Relaxed structures: Ag3Sn with Zn on 9 of 18 Ag sites and Al on 3 of 6 Sn sites

The cell and atoms relaxed within their starting symmetry. The learned potential PET-MAD chose the sites of any additives.

The crystal (Ag9Al3Sn3Zn9), relaxed in r2SCAN:
24
Lattice="6.6784 0.1147 0.2854 3.183 6.9161 0.5485 0.9309 2.1145 9.2036" pbc="T T T"
Ag 4.43 5.112 0.843
Zn 3.734 0.776 1.14
Ag 2.199 3.203 1.084
Sn 6.024 2.797 1.465
Zn 1.173 0.617 1.704
Al 8.882 5.849 2.598
Ag 6.293 5.474 3.136
Zn 4.094 3.753 3.22
Sn 3.028 1.26 3.985
Zn 8.214 3.822 4.156
Ag 6.145 1.895 4.294
Zn 3.934 6.172 4.379
Zn 8.158 6.279 5.369
Al 6.065 4.504 5.649
Ag 3.467 3.967 5.889
Zn 1.224 2.357 6.098
Zn 5.246 2.176 6.872
Ag 6.352 7.223 7.287
Sn 3.438 6.702 7.35
Ag 7.904 4.875 7.75
Al 3 2.65 8.257
Ag 5.112 4.581 8.284
Ag 6.987 2.439 9.019
Zn 8.04 7.427 9.523
